Relaxed structures from a DFT study of C2H5 adsorbed on Al-terminated Al3Ti(110)

They can include metastable forms and reference structures, such as a clean host or a free molecule. Learned potentials proposed many of the starting structures, and made any amorphous part.

A slab (Al66C2H5Ti18), relaxed in rev-vdW-DF2 with the first 48 atoms held:
91
Lattice="10.842 0 0 -2.7105 12.9145 0 0 0 25" pbc="T T F"
Al 1.355 2.152 6
Al 4.066 2.152 6
Al 6.776 2.152 6
Al 9.487 2.152 6
Al -1.355 6.457 6
Al 1.355 6.457 6
Al 4.066 6.457 6
Al 6.776 6.457 6
Al -1.355 10.762 6
Al 1.355 10.762 6
Al 4.066 10.762 6
Al 6.776 10.762 6
Al 0 0 7.355
Ti 2.711 0 7.355
Al 5.421 0 7.355
Ti 8.132 0 7.355
Ti 0 4.305 7.355
Al 2.71 4.305 7.355
Ti 5.421 4.305 7.355
Al 8.132 4.305 7.355
Al 0 8.61 7.355
Ti 2.711 8.61 7.355
Al 5.421 8.61 7.355
Ti 8.131 8.61 7.355
Al 1.355 2.152 8.71
Al 4.066 2.152 8.71
Al 6.776 2.152 8.71
Al 9.487 2.152 8.71
Al -1.355 6.457 8.71
Al 1.355 6.457 8.71
Al 4.066 6.457 8.71
Al 6.776 6.457 8.71
Al -1.355 10.762 8.71
Al 1.355 10.762 8.71
Al 4.066 10.762 8.71
Al 6.776 10.762 8.71
Ti 0 0 10.066
Al 2.711 0 10.066
Ti 5.421 0 10.066
Al 8.132 0 10.066
Al 0 4.305 10.066
Ti 2.71 4.305 10.066
Al 5.421 4.305 10.066
Ti 8.132 4.305 10.066
Ti 0 8.61 10.066
Al 2.711 8.61 10.066
Ti 5.421 8.61 10.066
Al 8.131 8.61 10.066
Al 9.494 2.149 11.409
Al 1.36 2.156 11.406
Al 4.071 2.154 11.41
Al 6.78 2.15 11.408
Al -1.355 6.457 11.404
Al 1.351 6.457 11.369
Al 6.78 6.457 11.367
Al -1.363 10.765 11.409
Al 1.352 10.764 11.409
Al 4.061 10.761 11.409
Al 6.771 10.758 11.406
Al 4.065 6.457 11.489
Ti 2.71 0.007 12.787
Ti 0.006 4.305 12.772
Ti 5.444 4.3 12.758
Ti 2.688 8.613 12.762
Ti 8.127 8.608 12.772
Ti 5.422 12.907 12.786
Al 0 -0.001 12.966
Al 5.422 -0.001 12.97
Al 2.731 4.347 12.973
Al 8.145 4.285 12.955
Al -0.013 8.629 12.953
Al 5.401 8.563 12.984
Al 6.806 6.433 13.995
Al 1.328 6.479 13.998
Al 9.492 2.149 14.068
Al 1.36 2.157 14.056
Al 4.077 2.175 14.064
Al 6.779 2.155 14.063
Al -1.355 6.457 14.05
Al 4.056 10.74 14.063
Al -1.36 10.763 14.067
Al 1.353 10.759 14.063
Al 6.772 10.757 14.056
Al 4.068 6.446 14.35
C 4.037 6.441 16.373
H 3.235 5.74 16.669
H 3.697 7.445 16.681
H 5.694 5.067 16.78
H 6.156 6.781 16.821
C 5.347 6.071 17.073
H 5.252 6.08 18.172

A slab (Al66C2H5Ti18), relaxed in rev-vdW-DF2 with the first 48 atoms held:
91
Lattice="10.842 0 0 -2.7105 12.9145 0 0 0 25" pbc="T T F"
Al 1.355 2.152 6
Al 4.066 2.152 6
Al 6.776 2.152 6
Al 9.487 2.152 6
Al -1.355 6.457 6
Al 1.355 6.457 6
Al 4.066 6.457 6
Al 6.776 6.457 6
Al -1.355 10.762 6
Al 1.355 10.762 6
Al 4.066 10.762 6
Al 6.776 10.762 6
Al 0 0 7.355
Ti 2.711 0 7.355
Al 5.421 0 7.355
Ti 8.132 0 7.355
Ti 0 4.305 7.355
Al 2.71 4.305 7.355
Ti 5.421 4.305 7.355
Al 8.132 4.305 7.355
Al 0 8.61 7.355
Ti 2.711 8.61 7.355
Al 5.421 8.61 7.355
Ti 8.131 8.61 7.355
Al 1.355 2.152 8.71
Al 4.066 2.152 8.71
Al 6.776 2.152 8.71
Al 9.487 2.152 8.71
Al -1.355 6.457 8.71
Al 1.355 6.457 8.71
Al 4.066 6.457 8.71
Al 6.776 6.457 8.71
Al -1.355 10.762 8.71
Al 1.355 10.762 8.71
Al 4.066 10.762 8.71
Al 6.776 10.762 8.71
Ti 0 0 10.066
Al 2.711 0 10.066
Ti 5.421 0 10.066
Al 8.132 0 10.066
Al 0 4.305 10.066
Ti 2.71 4.305 10.066
Al 5.421 4.305 10.066
Ti 8.132 4.305 10.066
Ti 0 8.61 10.066
Al 2.711 8.61 10.066
Ti 5.421 8.61 10.066
Al 8.131 8.61 10.066
Al 4.073 2.149 11.409
Al 1.359 2.151 11.409
Al 6.781 2.157 11.407
Al 9.492 2.153 11.409
Al 1.359 6.457 11.369
Al 4.066 6.457 11.404
Al 6.773 6.457 11.367
Al -1.36 10.76 11.41
Al 1.35 10.758 11.406
Al 4.058 10.765 11.409
Al 6.773 10.764 11.408
Al -1.355 6.458 11.489
Ti 8.13 0.007 12.786
Ti 0.022 4.302 12.762
Ti 5.426 4.306 12.772
Ti 2.704 8.609 12.772
Ti 8.109 8.615 12.758
Ti 0 12.907 12.787
Al -0.001 0 12.97
Al 5.421 0 12.966
Al 2.724 4.285 12.953
Al 8.151 4.35 12.984
Al -0.02 8.567 12.973
Al 5.407 8.629 12.955
Al 1.382 6.434 13.998
Al 6.747 6.481 13.995
Al 1.357 2.155 14.063
Al 4.07 2.151 14.067
Al 6.78 2.157 14.056
Al 9.496 2.174 14.063
Al 4.065 6.458 14.051
Al -1.367 10.739 14.064
Al 1.35 10.757 14.056
Al 4.06 10.765 14.068
Al 6.773 10.759 14.062
Al -1.357 6.467 14.351
C -1.332 6.473 16.373
H -1.109 5.436 16.681
H -0.456 7.077 16.675
H 7.364 6.379 16.812
H 8.019 8.027 16.778
C 8.249 6.989 17.07
H 8.338 6.965 18.169

A slab (Al66C2H5Ti18), relaxed in rev-vdW-DF2 with the first 48 atoms held:
91
Lattice="10.842 0 0 -2.7105 12.9145 0 0 0 25" pbc="T T F"
Al 1.355 2.152 6
Al 4.066 2.152 6
Al 6.776 2.152 6
Al 9.487 2.152 6
Al -1.355 6.457 6
Al 1.355 6.457 6
Al 4.066 6.457 6
Al 6.776 6.457 6
Al -1.355 10.762 6
Al 1.355 10.762 6
Al 4.066 10.762 6
Al 6.776 10.762 6
Al 0 0 7.355
Ti 2.711 0 7.355
Al 5.421 0 7.355
Ti 8.132 0 7.355
Ti 0 4.305 7.355
Al 2.71 4.305 7.355
Ti 5.421 4.305 7.355
Al 8.132 4.305 7.355
Al 0 8.61 7.355
Ti 2.711 8.61 7.355
Al 5.421 8.61 7.355
Ti 8.131 8.61 7.355
Al 1.355 2.152 8.71
Al 4.066 2.152 8.71
Al 6.776 2.152 8.71
Al 9.487 2.152 8.71
Al -1.355 6.457 8.71
Al 1.355 6.457 8.71
Al 4.066 6.457 8.71
Al 6.776 6.457 8.71
Al -1.355 10.762 8.71
Al 1.355 10.762 8.71
Al 4.066 10.762 8.71
Al 6.776 10.762 8.71
Ti 0 0 10.066
Al 2.711 0 10.066
Ti 5.421 0 10.066
Al 8.132 0 10.066
Al 0 4.305 10.066
Ti 2.71 4.305 10.066
Al 5.421 4.305 10.066
Ti 8.132 4.305 10.066
Ti 0 8.61 10.066
Al 2.711 8.61 10.066
Ti 5.421 8.61 10.066
Al 8.131 8.61 10.066
Al 4.07 2.152 11.368
Al 6.777 2.152 11.405
Al 9.484 2.153 11.37
Al 1.351 6.456 11.408
Al 4.061 6.453 11.406
Al 6.769 6.461 11.409
Al 9.483 6.459 11.408
Al -1.351 10.764 11.41
Al 1.359 10.76 11.408
Al 4.073 10.759 11.409
Al 6.781 10.766 11.406
Al 1.355 2.152 11.489
Ti 8.138 0.001 12.773
Ti -0.022 4.309 12.76
Ti 5.416 4.305 12.773
Ti 2.712 8.602 12.786
Ti 8.131 8.617 12.786
Ti 0.023 12.908 12.759
Al 0.021 0.043 12.975
Al 2.69 4.259 12.982
Al 8.118 4.325 12.953
Al 0 8.61 12.969
Al 5.421 8.61 12.965
Al 2.725 12.895 12.954
Al 4.097 2.132 13.995
Al 9.464 2.178 13.999
Al 6.779 2.153 14.052
Al 1.345 6.435 14.061
Al 4.061 6.453 14.055
Al 6.772 6.46 14.067
Al 9.485 6.455 14.062
Al -1.344 10.783 14.064
Al 1.359 10.764 14.062
Al 4.072 10.76 14.067
Al 6.782 10.767 14.055
Al 1.358 2.138 14.348
C 1.371 2.148 16.375
H 2.208 1.511 16.71
H 0.448 1.641 16.712
H 2.401 4.058 16.68
H 0.635 4.189 16.673
C 1.474 3.546 16.989
H 1.47 3.517 18.092

A slab (Al66C2H5Ti18), relaxed in rev-vdW-DF2 with the first 48 atoms held:
91
Lattice="10.842 0 0 -2.7105 12.9145 0 0 0 25" pbc="T T F"
Al 1.355 2.152 6
Al 4.066 2.152 6
Al 6.776 2.152 6
Al 9.487 2.152 6
Al -1.355 6.457 6
Al 1.355 6.457 6
Al 4.066 6.457 6
Al 6.776 6.457 6
Al -1.355 10.762 6
Al 1.355 10.762 6
Al 4.066 10.762 6
Al 6.776 10.762 6
Al 0 0 7.355
Ti 2.711 0 7.355
Al 5.421 0 7.355
Ti 8.132 0 7.355
Ti 0 4.305 7.355
Al 2.71 4.305 7.355
Ti 5.421 4.305 7.355
Al 8.132 4.305 7.355
Al 0 8.61 7.355
Ti 2.711 8.61 7.355
Al 5.421 8.61 7.355
Ti 8.131 8.61 7.355
Al 1.355 2.152 8.71
Al 4.066 2.152 8.71
Al 6.776 2.152 8.71
Al 9.487 2.152 8.71
Al -1.355 6.457 8.71
Al 1.355 6.457 8.71
Al 4.066 6.457 8.71
Al 6.776 6.457 8.71
Al -1.355 10.762 8.71
Al 1.355 10.762 8.71
Al 4.066 10.762 8.71
Al 6.776 10.762 8.71
Ti 0 0 10.066
Al 2.711 0 10.066
Ti 5.421 0 10.066
Al 8.132 0 10.066
Al 0 4.305 10.066
Ti 2.71 4.305 10.066
Al 5.421 4.305 10.066
Ti 8.132 4.305 10.066
Ti 0 8.61 10.066
Al 2.711 8.61 10.066
Ti 5.421 8.61 10.066
Al 8.131 8.61 10.066
Al 6.771 2.149 11.406
Al 1.352 2.154 11.408
Al 4.061 2.151 11.409
Al 9.479 2.155 11.409
Al -1.35 6.461 11.406
Al 1.359 6.459 11.408
Al 4.069 6.455 11.408
Al 6.783 6.454 11.409
Al -1.36 10.762 11.368
Al 4.068 10.762 11.37
Al 6.776 10.762 11.405
Al 1.355 10.762 11.489
Ti 2.688 0.006 12.759
Ti -0.002 4.312 12.786
Ti 5.421 4.297 12.786
Ti 2.732 8.605 12.76
Ti 8.136 8.61 12.773
Ti 5.415 12.913 12.773
Al 10.827 0.019 12.954
Al 2.71 4.304 12.969
Al 8.131 4.304 12.965
Al 5.434 8.589 12.953
Al 0.021 8.655 12.982
Al 2.69 12.871 12.976
Al 4.089 10.736 13.998
Al -1.386 10.782 13.995
Al 4.054 2.131 14.064
Al 6.771 2.147 14.055
Al 1.352 2.15 14.063
Al 9.481 2.154 14.067
Al -1.351 6.461 14.055
Al 1.365 6.48 14.06
Al 4.067 6.46 14.062
Al 6.78 6.454 14.068
Al 6.774 10.762 14.052
Al 1.353 10.775 14.347
C 1.339 10.766 16.374
H 1.93 8.678 16.673
H 0.177 8.929 16.672
H 2.295 11.203 16.716
H 0.548 11.46 16.707
C 1.136 9.376 16.985
H 1.137 9.404 18.088

A slab (Al66C2H5Ti18), relaxed in rev-vdW-DF2 with the first 48 atoms held:
91
Lattice="10.842 0 0 -2.7105 12.9145 0 0 0 25" pbc="T T F"
Al 1.355 2.152 6
Al 4.066 2.152 6
Al 6.776 2.152 6
Al 9.487 2.152 6
Al -1.355 6.457 6
Al 1.355 6.457 6
Al 4.066 6.457 6
Al 6.776 6.457 6
Al -1.355 10.762 6
Al 1.355 10.762 6
Al 4.066 10.762 6
Al 6.776 10.762 6
Al 0 0 7.355
Ti 2.711 0 7.355
Al 5.421 0 7.355
Ti 8.132 0 7.355
Ti 0 4.305 7.355
Al 2.71 4.305 7.355
Ti 5.421 4.305 7.355
Al 8.132 4.305 7.355
Al 0 8.61 7.355
Ti 2.711 8.61 7.355
Al 5.421 8.61 7.355
Ti 8.131 8.61 7.355
Al 1.355 2.152 8.71
Al 4.066 2.152 8.71
Al 6.776 2.152 8.71
Al 9.487 2.152 8.71
Al -1.355 6.457 8.71
Al 1.355 6.457 8.71
Al 4.066 6.457 8.71
Al 6.776 6.457 8.71
Al -1.355 10.762 8.71
Al 1.355 10.762 8.71
Al 4.066 10.762 8.71
Al 6.776 10.762 8.71
Ti 0 0 10.066
Al 2.711 0 10.066
Ti 5.421 0 10.066
Al 8.132 0 10.066
Al 0 4.305 10.066
Ti 2.71 4.305 10.066
Al 5.421 4.305 10.066
Ti 8.132 4.305 10.066
Ti 0 8.61 10.066
Al 2.711 8.61 10.066
Ti 5.421 8.61 10.066
Al 8.131 8.61 10.066
Al 1.351 2.153 11.368
Al 6.78 2.152 11.37
Al 9.486 2.152 11.405
Al -1.347 6.461 11.409
Al 1.36 6.454 11.406
Al 4.07 6.456 11.407
Al 6.78 6.458 11.409
Al -1.359 10.762 11.409
Al 1.351 10.764 11.409
Al 4.061 10.765 11.406
Al 6.768 10.758 11.409
Al 4.066 2.152 11.488
Ti 8.126 0.001 12.772
Ti 0.005 4.305 12.772
Ti 5.443 4.309 12.761
Ti 2.71 8.61 12.788
Ti 8.131 8.61 12.786
Ti -0.022 12.909 12.761
Al 5.401 0.043 12.975
Al 2.732 4.259 12.983
Al 8.145 4.325 12.953
Al 0 8.613 12.968
Al 5.421 8.607 12.968
Al 8.117 12.894 12.953
Al 1.325 2.132 13.994
Al 6.8 2.177 13.998
Al 9.485 2.152 14.052
Al 4.075 6.436 14.06
Al -1.349 6.458 14.066
Al 1.361 6.457 14.057
Al 6.777 6.452 14.063
Al -1.358 10.767 14.064
Al 1.346 10.782 14.063
Al 4.06 10.764 14.058
Al 6.77 10.762 14.067
Al 4.062 2.137 14.35
C 4.067 2.149 16.377
H 3.189 1.577 16.724
H 4.954 1.575 16.701
H 3.188 4.131 16.695
H 4.958 4.13 16.663
C 4.079 3.552 16.991
H 4.096 3.521 18.093
